Relaxed crystal structures

NaAgZnGeO4 (I-4), relaxed in r2SCAN:
{"group": "I-4", "cell": {"a": 5.076, "c": 8.288}, "sites": [["Ge", "2a", 0, 0, 0], ["Ag", "2b", 0, 0, 0.5], ["Zn", "2c", 0, 0.5, 0.25], ["Na", "2d", 0, 0.5, 0.75], ["O", "8g", 0.1737, 0.2266, 0.1208]]}

LiAg3Ge2O6 (P63/mcm), relaxed in r2SCAN:
{"group": "P6_3/mcm", "cell": {"a": 5.071, "c": 12.389}, "sites": [["Li", "2b", 0, 0, 0], ["Ge", "4d", "1/3", "2/3", 0], ["Ag", "6g", 0.3373, 0, 0.25], ["O", "12k", 0.3621, 0, 0.0806]]}

In2Ge2O7 (Fd-3m), relaxed in HSEsol:
{"group": "Fd-3m", "origin": 2, "cell": {"a": 9.648}, "sites": [["In", "16d", 0.5, 0.5, 0.5], ["Ge", "16c", 0, 0, 0], ["O", "48f", 0.3289, 0.125, 0.125], ["O", "8b", 0.375, 0.375, 0.375]]}

TlIn3Ge4O14 (R-3m), relaxed in r2SCAN:
{"group": "R-3m", "cell": {"a": 6.947, "c": 16.802}, "sites": [["Tl", "3b", 0, 0, 0.5], ["In", "9e", 0.5, 0, 0], ["Ge", "3a", 0, 0, 0], ["Ge", "9d", 0.5, 0, 0.5], ["O", "6c", 0, 0, 0.3707], ["O", "18h", 0.1335, 0.8665, 0.1945], ["O", "18h", 0.8656, 0.1344, 0.0575]]}

CdIn3Ge3SbO14 (R-3m), relaxed in HSEsol:
{"group": "R-3m", "cell": {"a": 6.923, "c": 16.947}, "sites": [["Cd", "3b", 0, 0, 0.5], ["In", "9e", 0.5, 0, 0], ["Sb", "3a", 0, 0, 0], ["Ge", "9d", 0.5, 0, 0.5], ["O", "6c", 0, 0, 0.368], ["O", "18h", 0.1317, 0.8683, 0.1923], ["O", "18h", 0.8606, 0.1394, 0.0575]]}

HgIn3Ge3SbO14 (R-3m), relaxed in r2SCAN:
{"group": "R-3m", "cell": {"a": 7.03, "c": 17.054}, "sites": [["Hg", "3b", 0, 0, 0.5], ["In", "9e", 0.5, 0, 0], ["Sb", "3a", 0, 0, 0], ["Ge", "9d", 0.5, 0, 0.5], ["O", "6c", 0, 0, 0.3648], ["O", "18h", 0.1301, 0.8699, 0.1933], ["O", "18h", 0.8618, 0.1382, 0.0579]]}

HgIn3Ge3TaO14 (R-3m), relaxed in HSEsol:
{"group": "R-3m", "cell": {"a": 6.97, "c": 16.989}, "sites": [["Hg", "3b", 0, 0, 0.5], ["In", "9e", 0.5, 0, 0], ["Ta", "3a", 0, 0, 0], ["Ge", "9d", 0.5, 0, 0.5], ["O", "6c", 0, 0, 0.3637], ["O", "18h", 0.1311, 0.8689, 0.1942], ["O", "18h", 0.8634, 0.1366, 0.0597]]}

HgCdIn6Ge6Sb2O28 (R-3m), relaxed in r2SCAN:
{"group": "R-3m", "cell": {"a": 7.008, "c": 34.165}, "sites": [["Hg", "3a", 0, 0, 0], ["Cd", "3b", 0, 0, 0.5], ["Sb", "6c", 0, 0, 0.25], ["In", "18h", 0.4997, 0.5003, 0.2498], ["Ge", "9e", 0.5, 0, 0], ["Ge", "9d", 0.5, 0, 0.5], ["O", "6c", 0, 0, 0.0677], ["O", "6c", 0, 0, 0.434], ["O", "18h", 0.1318, 0.8682, 0.1538], ["O", "18h", 0.1301, 0.8699, 0.6534], ["O", "18h", 0.8613, 0.1387, 0.2211], ["O", "18h", 0.8613, 0.1387, 0.7211]]}

HgCdIn6Ge6Sb2O28 (C2/m), relaxed in r2SCAN:
{"group": "C2/m", "cell": {"a": 12.346, "b": 6.965, "c": 11.931, "beta": 109.32}, "sites": [["Hg", "2a", 0, 0, 0], ["Cd", "2d", 0, 0.5, 0.5], ["In", "4i", 0.2504, 0, 0.25], ["In", "8j", 0.0001, 0.2508, 0.2505], ["Ge", "4e", 0.25, 0.25, 0], ["Ge", "4f", 0.25, 0.25, 0.5], ["Ge", "4i", 0.2501, 0, 0.7499], ["Sb", "2b", 0, 0.5, 0], ["Sb", "2c", 0, 0, 0.5], ["O", "4i", 0.0686, 0, 0.2021], ["O", "4i", 0.0883, 0, 0.6709], ["O", "4i", 0.2201, 0, 0.0428], ["O", "4i", 0.281, 0, 0.4578], ["O", "4i", 0.4116, 0, 0.8291], ["O", "4i", 0.4325, 0, 0.3016], ["O", "8j", 0.0863, 0.2067, 0.454], ["O", "8j", 0.0869, 0.297, 0.9519], ["O", "8j", 0.2195, 0.1996, 0.8392], ["O", "8j", 0.2188, 0.3005, 0.3392]]}

HgCdIn6Ge6Sb2O28 (P1), relaxed in r2SCAN:
{"group": "P1", "cell": {"a": 7.011, "b": 7.098, "c": 13.962, "alpha": 59.51, "beta": 59.11, "gamma": 59.8}, "sites": [["Sb", "1a", -0.0033, -0.0009, 0.0003], ["Sb", "1a", -0.0017, 0.4983, -0.0006], ["Ge", "1a", 0.4984, 0.001, -0.0018], ["Ge", "1a", 0.0014, 0.0014, 0.4989], ["Ge", "1a", 0.4994, -0.0026, 0.5015], ["Ge", "1a", 0.0001, 0.4989, 0.5001], ["Ge", "1a", -0.0024, -0.004, 0.2559], ["Ge", "1a", 0.0014, 0.0037, 0.7442], ["Hg", "1a", 0.4979, 0.4955, 0.0018], ["Cd", "1a", -0.0018, 0.4855, 0.2591], ["In", "1a", 0.5087, 0.4835, 0.4986], ["In", "1a", 0.4726, 0.5265, 0.252], ["In", "1a", 0.5, 0.0021, 0.2639], ["In", "1a", 0.526, 0.4809, 0.744], ["In", "1a", 0.4923, -0.0025, 0.7439], ["In", "1a", 0.001, 0.5302, 0.7355], ["O", "1a", 0.3876, 0.3627, 0.1977], ["O", "1a", 0.3755, 0.3695, 0.688], ["O", "1a", 0.6299, 0.6316, 0.8001], ["O", "1a", 0.604, 0.6381, 0.3137], ["O", "1a", 0.9091, 0.3176, 0.1679], ["O", "1a", 0.3115, 0.9245, 0.158], ["O", "1a", 0.3342, 0.3218, 0.9508], ["O", "1a", 0.3352, 0.9402, 0.9491], ["O", "1a", 0.9308, 0.3365, 0.9448], ["O", "1a", 0.9078, 0.9356, 0.1681], ["O", "1a", 0.9271, 0.3256, 0.6628], ["O", "1a", 0.3237, 0.9306, 0.6607], ["O", "1a", 0.3291, 0.3271, 0.4607], ["O", "1a", 0.3241, 0.927, 0.4636], ["O", "1a", 0.9126, 0.3246, 0.4683], ["O", "1a", 0.9189, 0.926, 0.663], ["O", "1a", 0.0817, 0.6788, 0.8284], ["O", "1a", 0.6822, 0.0771, 0.8359], ["O", "1a", 0.6658, 0.6824, 0.0422], ["O", "1a", 0.6614, 0.0624, 0.046], ["O", "1a", 0.0755, 0.6658, 0.044], ["O", "1a", 0.0856, 0.0644, 0.8317], ["O", "1a", 0.0784, 0.6751, 0.3401], ["O", "1a", 0.6791, 0.0599, 0.344], ["O", "1a", 0.6699, 0.668, 0.5444], ["O", "1a", 0.6722, 0.074, 0.5403], ["O", "1a", 0.0783, 0.6712, 0.5408], ["O", "1a", 0.0867, 0.0648, 0.3376]]}
